Relaxed point defects in Ba3La2Ti2Nb2O15 (P-3m1)

Each is one defect in a periodic cell, named by the atoms that it adds and removes. Nearby atoms may have rearranged, and its site needn't be the most stable one. Unless it was free, the lattice is the bulk crystal's, which may come from another functional.

One O vacancy (Ba9La6Nb6O44Ti6, charge +2), loosely relaxed in r2SCAN:
71
Lattice="8.4996 4.9073 0 0 9.8145 0 0 0 11.5863" pbc="T T T"
O 7.026 7.395 0.03
O 8.439 9.855 0.037
Ba 8.481 14.707 0
O 4.142 2.457 0.144
O 5.594 5.035 0.141
O 1.279 7.363 0.134
Ba 5.67 9.81 0.073
O 2.775 9.912 0.152
Ti 5.633 3.272 1.159
Ti 2.812 8.204 1.158
Ti 8.471 8.194 1.186
O 3.063 6.506 2.118
O 7.227 13.719 2.118
O 0.171 1.612 2.151
O 1.519 3.957 2.152
O 4.389 8.809 2.172
O 5.897 11.42 2.17
O 7.205 8.92 2.35
La 2.732 1.697 2.449
O 4.396 3.981 2.365
O 1.577 8.914 2.365
La 5.564 6.587 2.464
La 8.407 11.512 2.465
Nb 2.826 4.918 3.572
Nb 8.487 4.906 3.571
Nb 5.672 9.808 3.611
O 1.328 5.803 4.289
O 6.974 5.767 4.287
O 4.148 10.692 4.287
O 8.44 13.059 4.45
O 1.389 0.874 4.474
O 2.764 3.265 4.473
O 4.245 5.782 4.451
O 5.665 8.171 4.538
O 7.091 10.627 4.535
Ba 0.008 3.264 4.876
Ba 5.637 3.273 4.916
Ba 2.812 8.203 4.917
Ba 2.822 1.641 6.666
Ba 5.567 6.501 6.701
Ba 8.484 11.556 6.695
O 4.189 4.038 7.095
O 1.43 9.076 7.097
O 1.179 4.149 7.247
O 7.012 4.099 7.177
O 2.789 6.6 7.18
O 4.31 8.952 7.189
O 5.739 11.42 7.19
O 8.33 6.72 7.252
Nb 2.753 4.892 8.002
Nb 8.47 4.983 8.002
Nb 5.528 9.892 8.261
La 5.625 3.475 9.127
La 2.641 8.114 9.129
O 6.04 8.063 9.113
O 7.37 10.368 9.116
O 2.933 3.194 9.327
O 4.412 5.628 9.277
O 0.166 8.087 9.275
O 1.536 10.579 9.332
La 8.493 8.184 9.363
O 7.09 5.559 9.467
O 1.562 5.799 9.464
O 4.314 10.595 9.482
Ti 2.745 1.685 10.532
Ti 5.64 6.546 10.46
Ti 8.482 11.472 10.459
O 4.136 7.503 11.213
O 6.907 12.3 11.213
O 1.302 2.524 11.394
Ba 2.839 4.93 11.584

One Ba vacancy (Ba8La6Nb6O45Ti6, charge -2), loosely relaxed in r2SCAN:
71
Lattice="8.4996 4.9073 0 0 9.8145 0 0 0 11.5863" pbc="T T T"
Ba 2.838 4.899 0.01
O 4.307 7.408 0.022
Ba 5.654 9.816 0.008
O 1.344 7.116 0.142
O 7.044 7.118 0.103
O 4.176 12.026 0.16
Ti 5.68 3.287 1.136
Ti 0.01 3.298 1.163
Ti 2.837 8.205 1.162
O 1.247 4.351 2.144
O 0.315 1.643 2.183
O 4.153 3.883 2.234
O 6.894 4.341 2.168
O 3.15 6.585 2.237
O 1.313 8.769 2.213
O 6.948 8.775 2.175
O 4.04 9.267 2.172
O 5.979 11.488 2.247
La 5.65 6.572 2.447
La 2.871 1.686 2.473
La 0.016 6.618 2.458
Nb 0.019 0.115 3.58
Nb 2.799 4.916 3.593
Nb 5.756 9.82 3.583
O 1.452 5.993 4.338
O 5.414 8.114 4.324
O 2.694 3.225 4.379
O 7.067 5.879 4.367
O 1.587 10.486 4.416
O 4.322 10.787 4.381
O 8.321 13.102 4.359
O 4.315 5.603 4.471
O 7.205 10.549 4.456
Ba 5.683 3.296 4.912
Ba 2.839 8.207 4.921
Ba 2.683 1.747 6.579
Ba 0.037 6.36 6.585
Ba 5.847 6.682 6.562
O 2.672 6.59 7.12
O 5.452 11.495 7.103
O 4.441 4.262 7.185
O 8.394 6.544 7.188
O 4.309 8.804 7.205
O 1.592 9.116 7.202
O 7.185 13.66 7.18
O 1.491 3.958 7.314
O 7.18 9.092 7.28
Nb 2.917 4.973 8.026
Nb 0.029 9.788 8.018
Nb 5.64 9.88 8.02
La 0.028 3.285 9.13
La 2.859 8.219 9.152
La 5.721 13.117 9.157
O 6.921 5.491 9.342
O 6.942 10.951 9.338
O 1.319 1.092 9.359
O 3.209 3.224 9.408
O 1.273 5.548 9.388
O 4.086 6.025 9.375
O 5.943 8.126 9.422
O 0.328 8.153 9.42
O 4.114 10.41 9.377
Ti 2.835 1.654 10.454
Ti 0.029 6.529 10.458
Ti 5.685 6.569 10.475
O 5.49 4.734 11.446
O 2.661 9.63 11.439
O 8.309 9.658 11.449
O 1.44 2.534 11.553
Ba 0.002 9.796 11.583
O 7.094 12.335 11.579

One La vacancy (Ba9La5Nb6O45Ti6, charge -3), loosely relaxed in r2SCAN:
71
Lattice="8.4996 4.9073 0 0 9.8145 0 0 0 11.5863" pbc="T T T"
O 2.815 9.91 0.146
O 4.148 2.517 0.203
O 5.62 5.065 0.222
O 6.94 7.407 0.194
O 8.453 9.957 0.168
O 1.263 7.404 0.259
Ti 8.465 8.185 1.039
Ti 5.654 3.265 1.111
Ti 2.819 8.174 1.103
O 4.483 8.774 2.106
O 5.857 11.424 2.138
O 7.318 13.675 2.146
O 0.077 1.633 2.213
O 1.584 3.935 2.193
O 3.014 6.528 2.191
La 2.661 1.669 2.35
O 4.493 4.106 2.425
La 5.571 6.536 2.386
O 7.306 9.032 2.378
O 1.672 9.061 2.401
La 8.403 11.426 2.394
Nb 5.668 9.785 3.54
Nb 2.844 4.892 3.589
Nb 8.497 14.691 3.578
O 4.11 10.625 4.223
O 6.927 5.672 4.294
O 1.304 5.753 4.299
O 1.367 0.9 4.496
O 2.852 3.233 4.482
O 4.193 5.807 4.547
O 0.018 8.147 4.507
O 5.656 8.143 4.466
O 7.018 10.724 4.486
Ba 8.476 8.175 4.844
Ba 2.813 8.188 4.921
Ba 5.636 13.067 4.923
Ba 2.792 1.63 6.703
Ba 5.652 6.53 6.713
Ba 8.476 11.439 6.698
O 6.999 9.018 6.909
O 1.39 4.142 6.998
O 8.434 6.507 6.998
O 4.242 4.086 7.134
O 1.394 8.96 7.125
O 2.869 6.599 7.242
O 4.136 9.057 7.199
O 5.576 11.494 7.182
O 7.031 13.826 7.244
Nb 2.731 4.841 8.028
Nb 8.49 4.989 8.022
Nb 5.739 9.754 7.997
La 5.595 3.236 9.094
La 2.8 8.173 9.095
O 5.578 8.109 9.291
O 1.581 10.51 9.325
O 7.15 10.733 9.259
O 2.983 3.242 9.367
O 4.398 5.592 9.372
O 7.045 5.602 9.447
O 0.203 8.139 9.397
O 1.537 5.869 9.458
O 4.292 10.721 9.484
Ti 2.787 1.645 10.414
Ti 5.656 6.531 10.38
Ti 8.48 11.45 10.379
O 4.028 7.431 11.335
O 6.892 12.4 11.32
Ba 5.674 9.811 11.533
O 1.372 2.455 11.574
Ba 2.81 4.909 11.582
Ba 8.488 4.928 11.563

One Ti vacancy (Ba9La6Nb6O45Ti5, charge -4), loosely relaxed in r2SCAN:
71
Lattice="8.4996 4.9073 0 0 9.8145 0 0 0 11.5863" pbc="T T T"
Ba 2.721 4.8 0.029
Ba 8.493 5.036 0.034
Ba 5.738 9.756 0.072
O 6.594 7.117 0.282
O 1.136 7.434 0.264
O 3.969 12.099 0.338
Ti 5.673 3.295 1.173
Ti 2.814 8.163 1.173
O 7.017 4.249 2.078
O 4.389 8.69 2.117
O 5.974 11.532 2.224
O 1.595 4.085 2.313
O 4.365 4.115 2.288
La 0.066 6.133 2.328
O 2.66 6.598 2.274
O 1.722 9.278 2.267
O 0.055 1.562 2.383
La 2.572 1.84 2.413
O 7.081 9.055 2.439
La 5.957 6.692 2.512
Nb 2.867 4.921 3.641
Nb 0.063 9.827 3.599
Nb 5.723 9.83 3.625
O 0.04 7.979 4.091
O 4.071 10.679 4.127
O 4.342 5.86 4.394
O 2.878 3.232 4.506
O 7.063 5.647 4.534
O 1.372 5.659 4.543
O 1.405 0.826 4.628
O 5.644 8.194 4.582
O 7.037 10.678 4.645
Ba 2.844 8.19 4.82
Ba 5.698 13.091 4.829
Ba 0.017 3.272 4.979
Ba 0.001 6.544 6.721
Ba 5.65 6.55 6.727
Ba 2.859 11.458 6.709
O 4.172 4.08 6.934
O 1.271 8.915 6.897
O 2.798 6.595 7.086
O 7.023 8.903 7.12
O 5.644 11.481 7.062
O 0.033 1.722 7.199
O 6.956 4.113 7.275
O 4.101 9.035 7.308
O 1.276 4.095 7.366
Nb 2.882 4.935 7.994
Nb 0.049 9.807 7.996
Nb 5.661 9.863 8.036
O 4.434 5.708 9.105
O 1.798 10.466 9.067
La 5.621 3.3 9.219
La 2.761 8.159 9.243
La 8.372 8.189 9.216
O 7.334 10.599 9.165
O 3.151 3.274 9.343
O 7.237 5.93 9.445
O 5.757 8.2 9.436
O 0.156 8.274 9.369
O 1.593 5.945 9.466
O 4.565 10.836 9.48
Ti 5.597 6.524 10.483
Ti 2.859 11.42 10.452
Ti 8.488 11.474 10.51
O 1.317 2.389 11.055
O 5.46 4.702 11.326
O 3.913 7.255 11.294
O 6.853 12.312 11.285
O 2.815 9.686 11.395
O 8.425 9.995 11.555

One Nb vacancy (Ba9La6Nb5O45Ti6, charge -5), loosely relaxed in r2SCAN:
71
Lattice="8.4996 4.9073 0 0 9.8145 0 0 0 11.5863" pbc="T T T"
Ba 2.847 4.888 0.022
Ba 5.692 9.813 0.025
O 1.574 2.344 0.138
Ba 0.012 9.81 0.071
O 7.251 12.176 0.144
O 4.46 7.234 0.231
Ti 0.012 3.28 1.191
Ti 2.892 8.145 1.168
Ti 5.663 13.074 1.192
O 1.488 8.967 2.025
O 4.318 4.242 2.116
O 7.006 8.894 2.115
O 1.372 4.059 2.227
O 6.958 4.078 2.176
O 2.603 6.598 2.224
O 8.442 6.663 2.178
O 4.099 9.155 2.225
O 5.641 11.515 2.234
La 6.02 6.336 2.736
La 0.03 6.979 2.713
La 2.48 11.212 2.71
Nb 2.815 4.914 3.568
Nb 5.653 9.826 3.569
O 2.98 3.246 4.403
O 4.207 5.822 4.431
O 5.586 8.168 4.437
O 7.168 10.543 4.402
O 1.374 5.628 4.505
O 0.034 7.978 4.527
O 1.606 10.717 4.523
O 4.304 10.698 4.51
O 6.889 5.827 4.568
Ba 8.495 7.94 4.857
Ba 2.668 8.275 4.901
Ba 5.871 13.198 4.86
Ba 5.627 6.561 6.687
Ba 8.497 11.365 6.656
Ba 2.904 11.49 6.66
O 1.449 4.036 7.021
O 5.749 11.439 7.022
O 0.081 1.664 7.133
O 2.871 6.552 7.064
O 4.241 8.972 7.071
O 7.076 13.839 7.14
O 4.36 4.044 7.344
O 1.518 8.916 7.334
O 7.165 8.898 7.347
Nb 2.794 4.912 8.001
Nb 8.493 4.905 8.008
Nb 5.638 9.835 8.002
O 1.243 5.824 9.137
O 6.915 5.864 9.148
O 4.115 10.792 9.14
La 0.088 3.166 9.217
La 2.908 8.114 9.197
La 5.779 13.029 9.215
O 1.264 0.955 9.426
O 2.568 3.331 9.405
O 4.07 5.917 9.429
O 5.387 8.253 9.437
O 6.923 10.818 9.4
O 8.275 13.165 9.435
Ti 0.021 6.538 10.496
Ti 5.677 6.535 10.489
Ti 2.848 11.431 10.495
O 0.089 4.808 11.345
O 5.763 4.77 11.305
O 1.595 7.342 11.31
O 7.245 7.363 11.319
O 2.958 9.672 11.301
O 4.372 12.258 11.359

One Nb vacancy (Ba9La6Nb5O45Ti6, charge -4, atomic moments summing to 0.8 μB), loosely relaxed in r2SCAN:
71
Lattice="8.4996 4.9073 0 0 9.8145 0 0 0 11.5863" pbc="T T T"
Ba 2.836 4.893 0
Ba 5.679 9.822 0.006
Ba 0.013 9.812 0.074
O 1.602 2.329 0.192
O 7.282 12.155 0.207
O 4.516 7.2 0.303
Ti 0.012 3.297 1.191
Ti 2.887 8.149 1.162
Ti 5.646 13.062 1.189
O 1.501 8.962 2.049
O 4.286 4.245 2.07
O 6.995 8.933 2.072
O 6.91 4.132 2.182
O 2.632 6.595 2.226
O 8.367 6.679 2.188
O 4.122 9.119 2.239
O 1.356 4.079 2.26
O 5.601 11.525 2.27
La 5.963 6.362 2.495
La 0.021 7.003 2.711
La 2.468 11.211 2.71
Nb 2.84 4.933 3.558
Nb 5.66 9.792 3.563
O 2.999 3.257 4.392
O 4.348 5.767 4.353
O 5.727 8.074 4.362
O 7.181 10.517 4.39
O 1.572 0.915 4.531
O 1.45 5.695 4.535
O 4.304 10.608 4.545
O 8.479 12.922 4.54
O 6.966 5.774 4.587
Ba 0.019 3.077 4.845
Ba 2.644 8.286 4.905
Ba 5.814 13.156 4.857
Ba 2.866 1.671 6.674
Ba 5.628 6.561 6.733
Ba 8.483 11.396 6.675
O 1.428 4.047 7.033
O 5.74 11.446 7.037
O 0.074 1.659 7.128
O 2.892 6.55 7.055
O 4.244 8.965 7.063
O 7.059 13.857 7.139
O 4.34 4.038 7.347
O 1.504 8.91 7.344
O 7.153 8.903 7.357
Nb 2.779 4.921 8.004
Nb 8.475 4.911 8.014
Nb 5.621 9.836 8.01
O 1.26 5.847 9.14
O 6.929 5.882 9.146
O 4.117 10.789 9.144
La 0.066 3.17 9.212
La 2.886 8.116 9.192
La 5.754 13.033 9.203
O 1.271 0.952 9.436
O 2.56 3.324 9.411
O 4.082 5.916 9.428
O 5.378 8.25 9.442
O 6.931 10.822 9.41
O 8.258 13.168 9.45
Ti 0.008 6.545 10.496
Ti 5.68 6.531 10.477
Ti 2.833 11.434 10.495
O 0.099 4.788 11.33
O 5.779 4.779 11.316
O 1.61 7.347 11.316
O 7.24 7.353 11.336
O 2.967 9.664 11.315
O 4.392 12.267 11.348

One interstitial O atom (Ba9La6Nb6O46Ti6, charge -2), loosely relaxed in r2SCAN:
73
Lattice="8.4996 4.9073 0 0 9.8145 0 0 0 11.5863" pbc="T T T"
Ba 0.079 0.096 0.021
Ba 2.927 4.745 0.007
Ba 5.572 9.863 0.02
O 1.529 6.995 0.14
O 7.015 7.295 0.128
O 5.641 5.086 0.176
O 8.224 9.939 0.15
O 7.461 12.461 0.23
O 2.992 1.736 0.518
Ti 0.014 3.306 1.087
Ti 2.827 8.134 1.07
Ti 5.769 13.097 1.11
O 0.333 1.703 2.22
O 4.229 3.806 2.244
O 1.321 4.269 2.194
O 3.239 6.509 2.205
O 1.374 8.756 2.216
O 4.104 9.174 2.209
O 5.925 11.483 2.214
O 6.998 4.36 2.27
La 0.029 6.522 2.315
O 6.979 8.76 2.281
La 5.729 6.548 2.362
La 2.875 11.445 2.703
Nb 2.914 4.937 3.543
Nb 0.007 9.808 3.575
Nb 5.719 9.775 3.569
O 1.502 5.896 4.355
O 7.16 5.905 4.427
O 7.225 10.536 4.415
O 8.388 13.044 4.423
O 2.739 3.287 4.508
O 4.416 5.61 4.451
O 5.537 8.13 4.461
O 1.514 10.514 4.524
O 4.345 10.729 4.51
Ba 0.04 3.281 4.887
Ba 2.867 8.175 4.91
Ba 5.707 13.071 4.887
Ba 0.031 6.54 6.644
Ba 5.704 6.534 6.685
Ba 2.862 11.436 6.732
O 4.361 4.167 7.137
O 2.709 6.546 7.126
O 7.204 9.125 7.123
O 7.178 13.756 7.115
O 1.45 3.945 7.155
O 8.385 6.565 7.159
O 4.319 8.828 7.189
O 1.563 9.056 7.193
O 5.565 11.489 7.172
Nb 2.847 4.897 8.018
Nb 0.039 9.797 8.031
Nb 5.699 9.8 8.034
La 0.011 3.276 9.117
La 5.705 3.298 9.068
La 2.869 8.111 9.196
O 1.332 1.03 9.326
O 3.083 3.186 9.316
O 4.2 5.88 9.341
O 1.3 5.49 9.397
O 6.979 5.496 9.38
O 0.311 8.136 9.412
O 5.989 8.159 9.356
O 4.126 10.424 9.354
O 7.009 10.895 9.408
Ti 2.83 11.412 10.349
Ti 0.025 6.536 10.546
Ti 5.693 6.543 10.538
O 1.017 2.839 11.2
O 2.625 9.307 11.224
O 4.99 12.483 11.174
O 4.323 7.416 11.515

One interstitial O atom (Ba9La6Nb6O46Ti6, charge -1, atomic moments summing to 0.9 μB), loosely relaxed in r2SCAN:
73
Lattice="8.4996 4.9073 0 0 9.8145 0 0 0 11.5863" pbc="T T T"
Ba 2.921 4.773 -0.001
Ba 8.491 4.95 0.007
Ba 5.624 9.878 0.009
O 1.556 7.06 0.052
O 7.063 7.309 0.071
O 8.322 9.83 0.064
O 5.606 5.155 0.232
O 7.463 12.364 0.247
O 3.499 11.733 0.455
Ti 0.025 3.279 1.071
Ti 2.833 8.17 1.069
Ti 5.755 13.107 1.242
O 0.343 1.658 2.224
O 1.321 4.254 2.198
O 3.201 6.518 2.198
O 1.351 8.734 2.224
O 4.096 9.189 2.197
O 5.941 11.497 2.241
O 4.242 3.832 2.269
O 6.987 4.324 2.264
La 0.046 6.518 2.346
O 6.983 8.755 2.268
La 5.708 6.561 2.384
La 2.842 11.444 2.655
Nb 2.888 4.943 3.559
Nb 0.019 9.803 3.587
Nb 5.713 9.777 3.576
O 1.485 5.886 4.381
O 7.142 5.89 4.404
O 7.215 10.524 4.423
O 8.373 13.029 4.415
O 2.728 3.259 4.463
O 4.391 5.625 4.455
O 5.526 8.136 4.464
O 1.515 10.504 4.522
O 4.308 10.742 4.451
Ba 0.032 3.272 4.901
Ba 2.859 8.173 4.934
Ba 5.687 13.071 4.89
Ba 0.019 6.535 6.654
Ba 5.685 6.535 6.693
Ba 2.854 11.436 6.71
O 4.339 4.168 7.139
O 7.205 9.106 7.134
O 5.548 11.462 7.147
O 7.16 13.757 7.096
O 1.446 3.923 7.166
O 2.687 6.558 7.152
O 8.352 6.572 7.16
O 4.301 8.817 7.21
O 1.545 9.067 7.19
Nb 2.814 4.905 8.022
Nb 0.024 9.81 8.009
Nb 5.703 9.775 8.032
La 5.686 13.095 8.967
La 0.007 3.276 9.185
La 2.855 8.128 9.236
O 1.291 1.028 9.314
O 3.081 3.158 9.33
O 1.293 5.452 9.39
O 6.931 5.471 9.377
O 4.179 5.893 9.359
O 0.291 8.119 9.393
O 5.993 8.16 9.36
O 4.089 10.419 9.361
O 6.999 10.892 9.385
Ti 2.789 11.395 10.341
Ti 5.676 6.531 10.526
Ti 0.02 6.553 10.529
O 5.094 12.544 11.152
O 1.178 2.64 11.314
O 2.571 9.507 11.337
O 4.291 7.503 11.48

One interstitial Ba atom (Ba10La6Nb6O45Ti6, charge +2), loosely relaxed in r2SCAN:
73
Lattice="8.4996 4.9073 0 0 9.8145 0 0 0 11.5863" pbc="T T T"
Ba 2.852 4.93 0.047
O 5.513 5.068 0.122
O 1.32 7.302 0.093
O 8.362 9.894 0.094
O 4.221 12.131 0.159
Ti 0.015 3.216 1.102
Ti 2.884 8.158 1.142
Ti 5.76 13.015 1.092
O 6.444 11.401 1.842
O 6.92 8.578 2.138
O 4.075 9.197 2.125
La 2.736 11.37 2.145
O 0.184 1.616 2.157
O 6.941 4.228 2.203
O 2.982 6.581 2.241
O 1.332 8.829 2.219
O 4.207 3.879 2.261
O 1.337 4.082 2.252
La 5.609 6.39 2.427
La 0.231 6.509 2.365
Nb 5.87 9.827 3.232
Nb 0.037 9.792 3.539
O 4.618 11.267 3.521
Nb 2.879 4.609 3.604
O 7.198 10.502 4.345
O 1.386 5.569 4.381
O 4.292 5.625 4.405
O 7.093 5.861 4.352
O 5.312 8.39 4.385
O 1.564 10.533 4.356
O 8.416 13.013 4.395
O 2.815 3.099 4.669
Ba 2.59 7.674 4.727
Ba 5.755 3.374 4.923
Ba 8.476 8.147 4.916
Ba 3.861 10.231 5.515
Ba 5.662 6.586 6.656
Ba 8.396 11.411 6.663
O 7.029 9.107 6.968
O 1.56 9.336 7.123
O 4.239 4.295 7.212
O 2.546 6.735 7.182
O 5.388 11.456 7.162
O 7.101 13.76 7.161
Ba 2.417 2.121 7.313
O 8.266 6.676 7.327
O 1.253 4.254 7.356
O 4.304 8.691 7.422
Nb 8.479 4.905 8.019
Nb 2.806 5.15 8.102
Nb 5.737 9.773 8.104
La 5.619 3.257 9.098
La 2.808 8.3 9.229
O 0.329 8.175 9.297
O 7.082 10.759 9.279
O 1.267 1.106 9.427
O 6.81 5.429 9.37
O 4.105 6.098 9.369
O 6.019 8.168 9.38
La 8.444 8.269 9.355
O 4.082 10.54 9.385
O 3.09 3.328 9.455
O 1.32 5.626 9.526
Ti 2.834 1.654 10.501
Ti 5.69 6.503 10.46
Ti 0.03 6.597 10.474
O 6.92 12.57 11.198
O 7.208 7.29 11.457
O 4.228 7.517 11.544
Ba 5.661 9.795 11.501
O 1.435 2.604 11.564
Ba 8.472 4.897 11.559
O 2.662 9.86 11.568

One interstitial La atom (Ba9La7Nb6O45Ti6, charge +3), loosely relaxed in r2SCAN:
73
Lattice="8.4996 4.9073 0 0 9.8145 0 0 0 11.5863" pbc="T T T"
O 5.535 4.86 0.011
O 7.165 12.258 0.03
Ba 8.478 14.708 0.048
O 1.531 2.494 0.126
O 7.057 7.165 0.098
O 1.43 7.177 0.161
Ti 2.847 8.213 1.097
Ti 8.496 8.273 1.09
Ti 5.645 3.327 1.158
O 1.127 4.686 1.926
O 4.127 3.823 2.124
O 6.973 4.194 2.242
O 3.353 6.634 2.206
O 7.014 8.803 2.199
O 4.148 9.234 2.175
La 2.919 11.426 2.169
O 5.898 11.468 2.181
O 0.252 1.734 2.273
O 1.46 8.941 2.253
La 8.409 11.651 2.338
La 5.853 6.579 2.393
Nb 2.706 5.097 3.248
Nb 5.647 9.868 3.525
Nb 0.24 0.191 3.609
O 2.197 3.273 3.772
O 1.464 5.964 4.304
O 4.297 10.969 4.335
O 7.134 5.823 4.375
O 5.502 8.149 4.36
O 0.154 8.246 4.387
O 7.187 10.587 4.367
O 4.176 5.144 4.516
O 1.588 10.694 4.675
Ba 6.27 13.11 4.752
Ba 2.86 8.2 4.932
Ba 8.338 8.204 4.935
La 3.472 3.133 5.532
Ba 0.085 6.479 6.663
Ba 5.628 6.506 6.668
O 1.698 3.779 6.963
O 2.743 6.468 7.026
O 5.276 11.398 7.062
O 8.307 6.426 7.229
O 7.231 9.104 7.211
O 7.053 13.527 7.242
O 4.443 4.228 7.315
O 4.26 8.732 7.288
O 1.361 8.803 7.342
Ba 2.584 10.89 7.299
Nb 5.658 9.811 7.998
Nb 2.806 4.967 8.096
Nb 8.311 14.57 8.125
La 8.485 8.118 9.14
La 5.535 3.208 9.225
O 1.242 5.531 9.229
O 2.982 3.154 9.346
La 2.826 8.091 9.313
O 6.908 10.95 9.291
O 6.843 5.385 9.402
O 4.1 5.949 9.358
O 6.026 8.07 9.359
O 4.079 10.356 9.397
O 1.228 1.007 9.457
O 0.256 8.118 9.531
Ti 2.804 1.622 10.502
Ti 5.675 6.559 10.479
Ti 8.396 11.441 10.452
O 8.319 9.575 11.266
Ba 2.838 4.9 11.499
O 4.249 7.479 11.458
O 2.703 9.736 11.544
O 4.283 12.113 11.546
Ba 5.662 9.798 11.554

One interstitial Ti atom (Ba9La6Nb6O45Ti7, charge +4), relaxed in r2SCAN:
73
Lattice="8.4996 4.9073 0 0 9.8145 0 0 0 11.5863" pbc="T T T"
O 1.492 2.502 0.032
O 1.436 7.193 0.061
O 7.06 7.182 0.084
O 4.351 7.402 0.091
O 4.241 12.071 0.093
O 7.176 12.271 0.082
Ti 0.048 3.278 1.072
Ti 5.669 3.33 1.093
Ti 2.791 8.18 1.06
O 6.891 4.366 2.149
O 0.282 1.695 2.216
O 4.201 3.963 2.186
O 1.23 4.305 2.17
O 3.036 6.608 2.246
O 1.322 8.8 2.186
O 6.97 8.775 2.22
O 4.045 9.303 2.221
O 5.947 11.538 2.295
La 2.748 1.769 2.429
La 5.635 6.469 2.43
La 0.098 6.655 2.431
Nb 5.656 9.832 3.158
Nb 0.011 0.062 3.553
Nb 2.832 4.977 3.57
O 2.747 3.238 4.339
O 8.338 13.058 4.332
O 4.328 5.715 4.432
O 1.382 5.844 4.398
O 7.089 5.911 4.36
O 1.529 10.566 4.411
O 5.545 8.337 4.527
O 7.014 10.502 4.563
O 4.397 10.692 4.559
Ba 0.04 3.294 4.872
Ba 5.669 3.365 4.866
Ba 2.785 8.204 4.871
Ti 5.649 9.889 5.788
Ba 2.794 1.711 6.696
Ba 5.679 6.541 6.688
Ba 0.039 6.614 6.689
O 4.423 8.993 7.038
O 7.034 9.184 7.046
O 5.562 11.36 7.014
O 2.757 6.635 7.121
O 8.374 6.633 7.146
O 1.421 4.024 7.199
O 4.354 4.163 7.207
O 1.55 9.114 7.219
O 7.119 13.78 7.189
Nb 0.006 0.064 8.001
Nb 2.846 4.989 8
Nb 5.691 9.82 8.419
La 0.15 3.278 9.138
La 5.674 3.421 9.095
La 2.743 8.166 9.131
O 1.292 5.615 9.346
O 6.929 5.575 9.339
O 4.081 10.441 9.312
O 6.946 10.981 9.325
O 1.296 1.107 9.364
O 3.061 3.236 9.392
O 4.143 6.027 9.356
O 0.257 8.159 9.403
O 5.984 8.177 9.383
Ti 2.823 1.69 10.476
Ti 5.688 6.503 10.513
Ti 0.037 6.589 10.483
O 5.54 4.763 11.412
O 2.731 9.661 11.438
O 8.357 9.659 11.412
Ba 0.005 0.007 11.57
Ba 2.838 4.918 11.574
Ba 5.665 9.821 11.582

One interstitial Ti atom (Ba9La6Nb6O45Ti7, charge +3, atomic moments summing to 0.9 μB), loosely relaxed in r2SCAN:
73
Lattice="8.4996 4.9073 0 0 9.8145 0 0 0 11.5863" pbc="T T T"
O 1.496 2.511 0.038
O 1.437 7.188 0.064
O 7.068 7.183 0.081
O 4.349 7.411 0.081
O 4.244 12.076 0.089
O 7.176 12.291 0.075
Ti 0.036 3.284 1.079
Ti 5.669 3.331 1.097
Ti 2.798 8.186 1.069
O 0.296 1.696 2.222
O 4.181 3.942 2.184
O 1.221 4.332 2.173
O 6.878 4.39 2.154
O 3.061 6.61 2.248
O 1.311 8.788 2.186
O 6.968 8.772 2.219
O 4.04 9.309 2.212
O 5.95 11.55 2.284
La 2.76 1.753 2.423
La 5.637 6.501 2.436
La 0.081 6.647 2.429
Nb 5.656 9.847 3.229
Nb 0.009 0.058 3.547
Nb 2.837 4.97 3.563
O 2.731 3.237 4.338
O 8.327 13.06 4.335
O 4.336 5.689 4.433
O 1.398 5.857 4.395
O 7.099 5.914 4.367
O 1.528 10.551 4.415
O 5.537 8.283 4.517
O 7.061 10.507 4.552
O 4.369 10.71 4.553
Ba 0.053 3.291 4.872
Ba 5.669 3.357 4.874
Ba 2.781 8.198 4.872
Ti 5.66 9.849 5.788
Ba 2.797 1.711 6.693
Ba 5.676 6.525 6.689
Ba 0.039 6.612 6.684
O 4.387 8.951 7.049
O 5.554 11.392 7.019
O 2.734 6.625 7.119
O 8.365 6.625 7.137
O 7.081 9.16 7.052
O 1.43 4.005 7.2
O 4.361 4.176 7.211
O 1.553 9.124 7.219
O 7.127 13.773 7.192
Nb 0.007 0.064 8.007
Nb 2.842 4.982 8.005
Nb 5.682 9.837 8.345
La 0.122 3.288 9.143
La 5.676 3.406 9.106
La 2.766 8.176 9.129
O 1.284 5.592 9.347
O 6.926 5.561 9.339
O 4.071 10.443 9.319
O 6.954 10.984 9.328
O 1.281 1.128 9.363
O 3.083 3.245 9.395
O 4.133 6.042 9.352
O 0.283 8.163 9.402
O 5.989 8.178 9.379
Ti 2.828 1.687 10.472
Ti 5.685 6.522 10.5
Ti 0.03 6.589 10.475
O 5.532 4.771 11.41
O 2.717 9.669 11.439
O 8.355 9.668 11.423
Ba 0.004 0.012 11.574
Ba 2.839 4.922 11.575
Ba 5.666 9.823 11.575
